Relaxed structures from a DFT study of Sc on C's site in C (Fd-3m)

They can include metastable forms and reference structures, such as a clean host or a free molecule. Learned potentials proposed many of the starting structures, and made any amorphous part.

A periodic cell (C255Sc, net moment 1 μB), relaxed in HSE06:
256
Lattice="-7.0907 7.0907 7.0907 7.0907 -7.0907 7.0907 7.0907 7.0907 -7.0907" pbc="T T T"
C 6.201 6.202 -6.199
C 7.083 5.322 -5.317
C 5.317 7.091 -5.315
C 6.201 4.432 -4.431
C 9.702 4.476 -4.448
C 4.432 6.205 -4.43
C 3.55 3.546 -3.543
C 7.086 3.546 -3.546
C 5.318 5.319 -3.544
C 8.841 5.338 -3.549
C 3.551 7.097 -3.545
C 2.669 2.662 -2.654
C 6.203 2.658 -2.659
C 4.435 4.433 -2.658
C 7.973 4.433 -2.662
C 2.672 6.217 -2.659
C 6.203 6.205 -2.659
C 4.433 7.98 -2.661
C 3.551 1.774 -1.77
C 7.089 1.772 -1.773
C 5.32 3.544 -1.774
C 8.864 3.543 -1.777
C 1.801 3.554 -1.755
C 3.553 5.323 -1.772
C 7.09 5.317 -1.774
C 1.776 7.097 -1.776
C 5.318 7.092 -1.774
C 3.542 8.865 -1.779
C 2.668 0.889 -0.881
C 6.204 0.887 -0.886
C 9.724 0.883 -0.861
C 4.436 2.66 -0.884
C 7.975 2.656 -0.886
C 2.674 4.438 -0.877
C 6.204 4.427 -0.891
C 9.753 4.426 -0.89
C 0.893 6.216 -0.88
C 4.434 6.204 -0.89
C 2.653 7.98 -0.896
C 6.204 7.976 -0.89
C 4.426 9.753 -0.897
C 2.649 11.529 -0.902
C 0.948 2.658 -0.825
C 0.002 -0.002 0.008
C 3.548 0.006 -0.003
C 7.088 0 0.003
C 10.633 -0.008 0.012
C 1.806 1.774 0.034
C 5.32 1.774 0.001
C 8.851 1.769 0.013
C 3.556 3.546 0.008
C 7.092 3.544 -0.002
C 0.019 3.553 0.029
C 1.778 5.322 0.006
C 5.321 5.309 -0.009
C -0.003 7.096 0.003
C 3.543 7.09 -0.007
C 1.738 8.865 -0.034
C 5.312 8.862 -0.009
C 3.527 10.645 -0.029
C 1.767 12.413 -0.006
C 2.597 9.749 0.825
C 2.652 -0.874 0.879
C 6.201 -0.884 0.885
C 9.746 -0.89 0.893
C 0.892 0.888 0.896
C 4.435 0.889 0.888
C 7.97 0.886 0.894
C 11.521 0.883 0.893
C -0.881 2.661 0.897
C 2.678 2.659 0.906
C 6.205 2.659 0.887
C 9.749 2.656 0.888
C 0.895 4.438 0.902
C 4.436 4.431 0.888
C 7.979 4.429 0.885
C -0.887 6.216 0.899
C 2.661 6.206 0.888
C 6.199 6.188 0.869
C 0.876 7.979 0.881
C 4.424 7.976 0.871
C 0.87 11.528 0.877
C 3.472 8.865 1.697
C 3.534 -1.751 1.758
C 10.637 -1.775 1.777
C 1.77 0.005 1.776
C 5.319 0.003 1.772
C 8.861 0 1.775
C 0.002 1.773 1.779
C 3.555 1.774 1.783
C 7.088 1.773 1.776
C 10.636 1.772 1.774
C -1.772 3.546 1.777
C 1.78 3.545 1.783
C 5.321 3.546 1.774
C 8.865 3.544 1.772
C -0.001 5.322 1.78
C 3.547 5.316 1.775
C 7.092 5.315 1.771
C -1.774 7.096 1.778
C 1.765 7.088 1.771
C 5.326 7.076 1.758
C -0.007 8.864 1.77
C -1.775 10.631 1.778
C 1.744 10.644 1.753
C 4.15 9.966 2.355
C 6.294 7.879 2.569
C 6.196 -2.658 2.667
C 9.755 -2.657 2.662
C 0.874 -0.875 2.659
C 4.428 -0.879 2.655
C 7.978 -0.884 2.662
C -0.889 0.889 2.662
C 2.66 0.888 2.662
C 6.203 0.888 2.66
C 9.749 0.887 2.66
C -2.659 2.658 2.66
C 0.887 2.658 2.664
C 4.436 2.659 2.664
C 7.976 2.659 2.658
C -0.888 4.432 2.662
C 2.658 4.428 2.664
C 6.205 4.431 2.658
C -2.659 6.205 2.66
C 0.88 6.202 2.662
C 4.429 6.198 2.66
C -0.889 7.98 2.661
C 2.643 7.973 2.654
C -2.658 9.748 2.661
C 0.875 9.752 2.653
C 5.32 -1.764 3.543
C 8.887 -1.751 3.548
C -0.006 0.006 3.546
C 3.545 0.002 3.546
C 7.091 0.003 3.545
C -1.774 1.774 3.546
C 1.773 1.773 3.548
C 5.318 1.773 3.546
C 8.862 1.774 3.543
C -3.544 3.544 3.543
C -0.005 3.541 3.548
C 3.546 3.544 3.549
C 7.089 3.546 3.543
C -1.774 5.319 3.545
C 1.754 5.3 3.55
C 5.317 5.316 3.546
C -3.544 7.092 3.545
C -0.004 7.091 3.546
C -1.773 8.865 3.546
C 1.762 8.859 3.538
C 3.485 10.677 3.498
C 7.151 -3.51 3.576
C 3.512 7.048 3.559
C 4.445 -2.654 4.419
C 8.026 -2.615 4.443
C 2.657 -0.885 4.429
C 6.209 -0.879 4.435
C 0.886 0.886 4.432
C 4.432 0.888 4.431
C 7.975 0.889 4.429
C -0.889 2.657 4.431
C 2.659 2.658 4.433
C 6.2 2.659 4.428
C 9.747 2.66 4.427
C -2.66 4.433 4.428
C 0.876 4.421 4.432
C 4.429 4.428 4.434
C 7.976 4.431 4.427
C -4.429 6.204 4.429
C -0.889 6.205 4.431
C 2.625 6.171 4.428
C 6.204 6.198 4.434
C -2.657 7.98 4.43
C 0.88 7.974 4.433
C 2.649 9.74 4.418
C 4.296 7.789 4.567
C 6.508 -4.215 4.713
C 3.547 -1.778 5.316
C 7.105 -1.751 5.329
C 1.774 0 5.317
C 5.317 0.002 5.318
C -0.001 1.772 5.317
C 3.547 1.772 5.316
C 7.08 1.774 5.308
C -1.775 3.546 5.314
C 1.769 3.541 5.319
C 5.315 3.544 5.317
C 8.855 3.546 5.308
C -3.547 5.323 5.31
C -0.004 5.315 5.317
C 3.539 5.305 5.325
C 7.088 5.316 5.317
C -5.311 7.09 5.32
C -1.773 7.097 5.312
C 1.761 7.082 5.321
C 3.522 8.827 5.341
C 7.167 -5.316 5.391
C 5.365 -3.505 5.378
C 5.305 7.048 5.351
C 6.209 -6.209 6.22
C 4.445 -4.442 6.214
C 0.888 -0.888 6.201
C 4.434 -0.885 6.206
C 2.664 0.886 6.199
C 6.201 0.888 6.203
C 0.886 2.656 6.203
C 4.43 2.658 6.204
C 7.957 2.659 6.185
C -0.89 4.434 6.199
C 2.655 4.424 6.208
C 6.199 4.428 6.205
C -2.659 6.217 6.191
C 0.88 6.2 6.208
C 4.435 6.171 6.238
C 6.22 -2.615 6.252
C 5.325 -5.322 7.101
C 3.549 -3.548 7.09
C 1.775 -1.775 7.088
C 5.321 -1.752 7.113
C 0.001 -0.002 7.086
C 3.546 0 7.089
C 1.782 1.77 7.081
C 5.315 1.773 7.09
C -0.003 3.544 7.088
C 3.544 3.541 7.095
C 7.08 3.545 7.083
C -1.776 5.339 7.067
C 1.769 5.314 7.094
C 5.314 5.3 7.109
C -2.67 4.476 7.928
C 4.434 -2.657 7.981
C 2.662 -0.888 7.975
C 0.904 0.89 7.959
C 4.431 0.886 7.977
C -0.892 2.655 7.965
C 2.661 2.656 7.977
C 6.199 2.658 7.976
C 0.884 4.427 7.98
C 4.431 4.421 7.987
C 0.015 1.756 8.848
C -1.804 3.581 8.803
C 3.546 -1.774 8.864
C 1.778 -0.002 8.862
C 3.546 1.772 8.864
C 1.775 3.544 8.867
C -0.001 5.314 8.865
C 2.664 -2.664 9.749
C 2.663 0.885 9.75
C 0.904 -0.902 9.755
C 0.898 2.655 9.756
C 1.782 -1.782 10.633
C 0.014 -0.015 10.628
C 1.781 1.772 10.642
Sc -1.87 2.097 10.733
C 0.901 0.885 11.53
C 0.884 -0.885 13.293

A periodic cell (C255Sc, charge -1), relaxed in HSE06:
256
Lattice="-7.0907 7.0907 7.0907 7.0907 -7.0907 7.0907 7.0907 7.0907 -7.0907" pbc="T T T"
C 6.201 6.202 -6.2
C 7.085 5.322 -5.317
C 5.316 7.091 -5.315
C 6.202 4.432 -4.43
C 4.432 6.205 -4.429
C 3.547 3.546 -3.544
C 7.088 3.546 -3.546
C 5.317 5.318 -3.545
C 3.551 7.097 -3.544
C 2.664 2.662 -2.656
C 4.433 4.432 -2.659
C 7.972 4.434 -2.662
C 2.671 6.217 -2.659
C 6.203 6.205 -2.66
C 4.433 7.98 -2.66
C 3.547 1.774 -1.772
C 7.088 1.772 -1.772
C 5.319 3.539 -1.778
C 8.861 3.543 -1.774
C 1.789 3.554 -1.764
C 3.55 5.322 -1.773
C 7.09 5.314 -1.777
C 1.776 7.096 -1.773
C 5.319 7.091 -1.775
C 3.545 8.865 -1.775
C 10.593 1.745 -1.729
C 2.662 0.89 -0.884
C 6.202 0.887 -0.886
C 4.433 2.658 -0.886
C 7.972 2.656 -0.884
C 2.667 4.436 -0.881
C 6.203 4.419 -0.898
C 0.89 6.214 -0.881
C 4.434 6.202 -0.89
C 2.656 7.98 -0.89
C 9.709 0.888 -0.846
C 0.926 2.657 -0.846
C -0.003 0.002 0.002
C 3.545 0.005 -0.004
C 7.085 0 0.005
C 10.627 -0.008 0.017
C 1.794 1.777 0.023
C 5.317 1.773 0
C 8.841 1.769 0.023
C 3.55 3.545 0.005
C 7.09 3.54 -0.004
C 0.008 3.554 0.017
C 1.776 5.322 0.005
C 5.321 5.296 -0.022
C -0.001 7.096 0.005
C 3.547 7.093 -0.001
C 1.75 8.868 -0.022
C 6.202 6.165 0.847
C 2.618 9.748 0.847
C 2.654 -0.877 0.882
C 6.201 -0.882 0.885
C 9.744 -0.891 0.896
C 0.888 0.89 0.891
C 4.432 0.888 0.887
C 7.964 0.887 0.899
C 11.519 0.884 0.893
C -0.885 2.662 0.893
C 2.671 2.659 0.899
C 6.203 2.657 0.887
C 9.747 2.656 0.891
C 0.89 4.436 0.896
C 4.434 4.428 0.885
C 7.981 4.423 0.882
C -0.888 6.217 0.899
C 2.661 6.208 0.89
C 0.881 7.98 0.885
C 4.434 7.98 0.879
C 0.876 11.527 0.882
C 5.345 7.048 1.73
C 3.502 8.891 1.73
C 3.536 -1.756 1.765
C 7.088 -1.771 1.775
C 10.636 -1.777 1.778
C 1.768 0.005 1.773
C 5.316 0.003 1.773
C 8.859 0 1.778
C -0.001 1.774 1.776
C 3.551 1.774 1.779
C 7.084 1.771 1.779
C 10.635 1.772 1.776
C -1.772 3.546 1.776
C 1.776 3.545 1.778
C 5.319 3.543 1.773
C 8.867 3.54 1.773
C -0.001 5.322 1.778
C 3.547 5.317 1.775
C 7.098 5.301 1.765
C -1.772 7.097 1.779
C 1.771 7.093 1.775
C -0.003 8.865 1.773
C -1.775 10.63 1.779
C 1.755 10.645 1.765
C 6.2 -2.651 2.663
C 9.753 -2.657 2.663
C 2.618 -2.619 2.661
C 0.873 -0.874 2.66
C 4.428 -0.88 2.657
C 7.979 -0.882 2.663
C -0.889 0.889 2.661
C 2.659 0.888 2.66
C 6.201 0.888 2.662
C 9.749 0.887 2.661
C -2.657 2.657 2.661
C 0.885 2.658 2.661
C 4.433 2.658 2.662
C 7.976 2.657 2.66
C -0.888 4.432 2.661
C 2.656 4.428 2.663
C 6.206 4.426 2.657
C -2.658 6.205 2.66
C 0.881 6.202 2.663
C 4.434 6.197 2.663
C -0.888 7.98 2.662
C 2.651 7.98 2.663
C -2.658 9.747 2.662
C 0.88 9.752 2.657
C 3.502 -3.502 3.518
C 1.75 -1.75 3.542
C 5.317 -1.767 3.546
C -0.007 0.006 3.545
C 3.545 0.003 3.545
C 7.09 0.003 3.547
C -1.773 1.773 3.546
C 1.772 1.773 3.546
C 5.317 1.773 3.546
C 8.863 1.773 3.546
C -3.54 3.539 3.545
C -0.007 3.539 3.547
C 3.545 3.543 3.547
C 7.09 3.543 3.545
C -1.773 5.318 3.546
C 5.317 5.312 3.546
C -3.544 7.091 3.545
C -0.003 7.091 3.547
C -1.773 8.864 3.546
C 1.766 8.864 3.546
C 7.133 -3.502 3.574
C 8.885 -1.75 3.55
C 1.75 5.296 3.55
C 3.502 7.048 3.574
C 4.434 -2.651 4.429
C 8.016 -2.619 4.431
C 2.656 -0.882 4.429
C 6.206 -0.88 4.435
C 0.885 0.887 4.43
C 4.433 0.888 4.43
C 7.976 0.888 4.431
C -0.889 2.657 4.431
C 2.659 2.657 4.431
C 6.201 2.658 4.43
C 9.749 2.658 4.43
C -2.659 4.432 4.43
C 0.873 4.419 4.432
C 4.428 4.426 4.435
C 7.978 4.428 4.429
C -4.428 6.202 4.429
C -0.889 6.205 4.431
C 2.618 6.165 4.431
C 6.2 6.197 4.429
C -2.658 7.98 4.43
C 0.88 7.975 4.435
C -0.888 9.747 4.43
C 2.651 9.747 4.429
C 6.409 -4.227 4.637
C 4.226 7.772 4.637
C 3.547 -1.771 5.316
C 7.098 -1.756 5.327
C 1.776 0 5.313
C 5.319 0.003 5.319
C -0.001 1.772 5.316
C 3.551 1.771 5.313
C 7.084 1.774 5.313
C -1.775 3.546 5.316
C 1.768 3.54 5.318
C 5.316 3.543 5.319
C 8.859 3.545 5.313
C -3.546 5.322 5.313
C -0.006 5.314 5.318
C 3.536 5.301 5.327
C 7.088 5.317 5.316
C -5.317 7.093 5.316
C -1.775 7.097 5.313
C 1.755 7.082 5.327
C 7.133 -5.29 5.361
C 5.345 -3.503 5.361
C 5.29 7.048 5.361
C 6.2 -6.201 6.212
C 4.434 -4.435 6.212
C 2.661 -2.662 6.202
C 6.202 -2.619 6.245
C 0.89 -0.891 6.196
C 4.434 -0.882 6.207
C -0.885 0.884 6.199
C 2.671 0.887 6.192
C 6.203 0.888 6.205
C -2.662 2.662 6.199
C 0.888 2.656 6.201
C 4.432 2.657 6.205
C 7.964 2.659 6.192
C -4.437 4.436 6.196
C -0.89 4.434 6.201
C 2.654 4.423 6.209
C 6.201 4.428 6.207
C -2.659 6.217 6.192
C 0.877 6.2 6.209
C 4.433 6.165 6.245
C 5.317 -5.318 7.097
C 3.547 -3.547 7.093
C 1.776 -1.777 7.087
C 5.321 -1.75 7.113
C 0.008 -0.008 7.074
C 3.55 0 7.087
C -1.773 1.773 7.085
C 1.794 1.769 7.069
C 5.317 1.773 7.091
C -0.003 3.543 7.09
C 3.545 3.54 7.095
C 7.085 3.545 7.087
C -3.554 3.554 7.074
C -5.323 5.322 7.087
C -1.778 5.34 7.069
C 1.768 5.314 7.095
C 5.313 5.296 7.113
C 0.926 0.888 7.938
C -2.658 4.472 7.938
C 4.434 -2.657 7.982
C 2.667 -0.891 7.973
C 4.433 0.887 7.978
C -0.89 2.656 7.97
C 2.662 2.656 7.975
C 6.202 2.658 7.978
C 0.882 4.429 7.981
C 4.432 4.419 7.99
C 0.042 1.745 8.821
C -1.801 3.588 8.821
C 3.55 -1.777 8.864
C 1.789 -0.008 8.856
C 3.547 1.772 8.864
C 1.773 3.543 8.866
C -0.682 0.681 9.545
C -2.865 2.864 9.545
C 2.664 0.884 9.748
C 2.671 -2.671 9.751
C 0.926 -0.926 9.752
C 0.893 2.656 9.753
C 1.794 -1.795 10.632
C 0.042 -0.043 10.609
Sc -1.773 1.773 10.636
C 1.778 1.773 10.637
C 0.893 0.89 11.52
C 0.882 -0.883 13.292

A periodic cell (C255Sc, charge +1), relaxed in DD-r2SCAN (17.3% exact exchange):
256
Lattice="-7.0916 7.0916 7.0916 7.0916 -7.0916 7.0916 7.0916 7.0916 -7.0916" pbc="T T T"
C 6.202 6.201 -6.196
C 7.085 5.322 -5.316
C 5.317 7.089 -5.312
C 6.202 4.431 -4.43
C 4.432 6.203 -4.427
C 3.547 3.545 -3.543
C 7.087 3.546 -3.545
C 5.318 5.318 -3.543
C 3.549 7.095 -3.543
C 2.662 2.661 -2.657
C 4.433 4.432 -2.658
C 7.975 4.433 -2.662
C 2.667 6.213 -2.659
C 6.204 6.205 -2.66
C 4.433 7.979 -2.661
C 3.547 1.776 -1.774
C 7.087 1.773 -1.772
C 5.319 3.544 -1.775
C 8.866 3.545 -1.773
C 1.783 3.551 -1.767
C 3.549 5.321 -1.772
C 7.091 5.317 -1.774
C 1.774 7.094 -1.774
C 5.319 7.092 -1.774
C 3.544 8.866 -1.778
C 10.599 1.739 -1.713
C 2.662 0.892 -0.887
C 6.202 0.889 -0.887
C 0.914 2.657 -0.858
C 4.433 2.66 -0.886
C 7.975 2.656 -0.885
C 2.665 4.435 -0.883
C 6.205 4.426 -0.892
C 0.889 6.21 -0.884
C 4.435 6.204 -0.889
C 2.657 7.98 -0.892
C 9.704 0.865 -0.836
C 0.002 -0.002 0.008
C 3.545 0.01 -0.007
C 7.085 0.002 0.004
C 10.627 -0.02 0.032
C 1.788 1.777 0.015
C 5.318 1.775 0
C 8.844 1.771 0.022
C 12.414 1.766 0.012
C 0.006 3.548 0.01
C 3.549 3.546 0.003
C 7.091 3.545 -0.001
C 10.638 3.543 0.002
C 1.775 5.321 0.002
C 5.321 5.309 -0.01
C 0 7.093 0.002
C 3.546 7.093 -0.003
C 1.753 8.865 -0.022
C 2.613 9.77 0.837
C 2.651 -0.869 0.876
C 6.202 -0.878 0.883
C 9.743 -0.897 0.904
C 0.888 0.89 0.892
C 4.432 0.891 0.885
C 7.966 0.885 0.899
C 11.521 0.881 0.899
C -0.884 2.661 0.893
C 2.667 2.66 0.895
C 6.204 2.659 0.887
C 9.749 2.657 0.892
C 0.889 4.435 0.892
C 4.435 4.43 0.886
C 7.98 4.428 0.884
C -0.887 6.211 0.893
C 2.664 6.207 0.889
C 6.204 6.185 0.867
C 0.883 7.981 0.885
C 4.44 7.982 0.872
C 0.872 11.532 0.878
C 3.513 8.889 1.715
C 7.094 -1.766 1.771
C 10.637 -1.781 1.784
C 3.535 -1.741 1.754
C 1.768 0.008 1.773
C 5.317 0.007 1.771
C 8.86 0 1.781
C -0.001 1.773 1.776
C 3.549 1.775 1.777
C 7.086 1.773 1.778
C 10.636 1.772 1.778
C -1.773 3.545 1.775
C 1.774 3.544 1.776
C 5.319 3.544 1.773
C 8.865 3.544 1.774
C 0 5.32 1.775
C 3.546 5.315 1.775
C 7.095 5.311 1.771
C -1.773 7.093 1.775
C 1.775 7.091 1.773
C 5.339 7.073 1.755
C -0.004 8.863 1.772
C -1.775 10.629 1.781
C 1.747 10.651 1.758
C 2.612 -2.61 2.638
C 9.754 -2.66 2.665
C 6.211 -2.642 2.658
C 0.875 -0.875 2.659
C 4.429 -0.875 2.654
C 7.98 -0.882 2.664
C -0.889 0.888 2.662
C 2.658 0.89 2.66
C 6.203 0.889 2.662
C 9.75 0.886 2.663
C -2.659 2.659 2.661
C 0.885 2.658 2.661
C 4.433 2.658 2.661
C 7.977 2.658 2.66
C -0.887 4.432 2.66
C 2.657 4.426 2.662
C 6.207 4.426 2.658
C 0.883 6.203 2.662
C 4.44 6.19 2.664
C 7.997 6.185 2.662
C -0.89 7.978 2.66
C 2.652 7.988 2.67
C -2.66 9.747 2.663
C 0.876 9.754 2.655
C 3.508 -3.487 3.512
C 1.753 -1.752 3.545
C 5.322 -1.762 3.54
C -0.006 0.005 3.547
C 3.544 0.005 3.545
C 7.091 0.003 3.547
C -1.774 1.773 3.546
C 1.772 1.772 3.546
C 5.317 1.773 3.546
C 8.863 1.773 3.546
C -3.544 3.544 3.543
C -0.006 3.541 3.546
C 3.544 3.54 3.548
C 7.091 3.543 3.545
C -1.774 5.319 3.543
C 1.753 5.297 3.547
C -0.004 7.09 3.545
C -1.774 8.864 3.546
C 1.76 8.863 3.545
C 7.128 -3.519 3.557
C 8.879 -1.759 3.55
C 5.32 5.307 3.551
C 3.513 7.034 3.571
Sc 4.976 8.915 3.597
C 4.442 -2.646 4.423
C 8.006 -2.632 4.43
C 2.657 -0.882 4.43
C 6.208 -0.88 4.434
C 0.885 0.887 4.431
C 4.433 0.887 4.432
C 7.977 0.888 4.432
C -0.889 2.657 4.43
C 2.658 2.655 4.433
C 6.202 2.657 4.431
C 9.75 2.659 4.429
C -2.66 4.434 4.427
C 0.875 4.42 4.434
C 4.429 4.42 4.437
C 7.978 4.428 4.428
C -0.89 6.205 4.43
C 6.209 6.188 4.434
C -2.66 7.981 4.429
C 0.876 7.973 4.436
C -0.889 9.75 4.432
C 2.649 9.738 4.42
C 6.362 -4.32 4.545
C 2.613 6.155 4.452
C 4.192 7.656 4.743
C 7.128 -5.308 5.346
C 5.348 -3.527 5.338
C 3.546 -1.772 5.316
C 7.098 -1.763 5.322
C 1.774 0.001 5.317
C 5.319 0.001 5.319
C -0.001 1.772 5.316
C 3.547 1.77 5.317
C 7.086 1.772 5.314
C -1.775 3.548 5.312
C 1.768 3.537 5.32
C 5.317 3.539 5.321
C 8.859 3.546 5.31
C -3.547 5.326 5.308
C -0.007 5.315 5.316
C 3.535 5.287 5.337
C 7.093 5.311 5.321
C -5.316 7.093 5.317
C -1.775 7.1 5.31
C 1.747 7.076 5.332
C 5.329 7.024 5.384
C 6.211 -6.207 6.223
C 4.442 -4.442 6.219
C 2.664 -2.663 6.202
C 6.207 -2.637 6.228
C 0.888 -0.889 6.201
C 4.435 -0.885 6.206
C -0.885 0.885 6.2
C 2.664 0.885 6.2
C 6.204 0.887 6.206
C -2.662 2.664 6.193
C 0.887 2.655 6.201
C 4.431 2.654 6.207
C 7.966 2.66 6.193
C -4.441 4.442 6.188
C -0.89 4.435 6.197
C 2.651 4.414 6.216
C 6.202 4.423 6.209
C -2.661 6.222 6.188
C 0.872 6.196 6.214
C 4.424 6.145 6.265
C 1.775 -1.775 7.09
C 5.322 -1.763 7.102
C 0.003 -0.003 7.085
C 3.547 -0.001 7.09
C -1.771 1.777 7.081
C 1.783 1.769 7.082
C 5.317 1.77 7.093
C 0.001 3.547 7.084
C 3.545 3.535 7.099
C 7.085 3.543 7.088
C -3.556 3.564 7.06
C -5.324 5.325 7.085
C -1.773 5.348 7.062
C 1.768 5.312 7.098
C 5.319 5.288 7.122
C -2.667 4.492 7.918
C 4.435 -2.659 7.98
C 2.663 -0.889 7.976
C 0.905 0.889 7.958
C 4.432 0.885 7.979
C -0.882 2.661 7.961
C 2.661 2.654 7.979
C 6.201 2.656 7.979
C 0.885 4.429 7.981
C 4.43 4.415 7.995
C 0.022 1.763 8.847
C -1.763 3.611 8.797
C 3.547 -1.775 8.864
C 1.779 -0.004 8.861
C 3.546 1.77 8.866
C 1.776 3.544 8.867
C -2.899 2.969 9.43
C 4.432 -0.887 9.75
C -0.778 0.794 9.659
C 2.661 0.885 9.75
C 2.664 -2.665 9.75
C 0.894 2.661 9.751
C 1.783 -1.783 10.634
C 0.022 -0.018 10.629
C 3.546 0.001 10.635
C 1.776 1.773 10.638
C 2.661 -0.886 11.519
C 0.894 0.886 11.526
C 0.885 -0.884 13.294
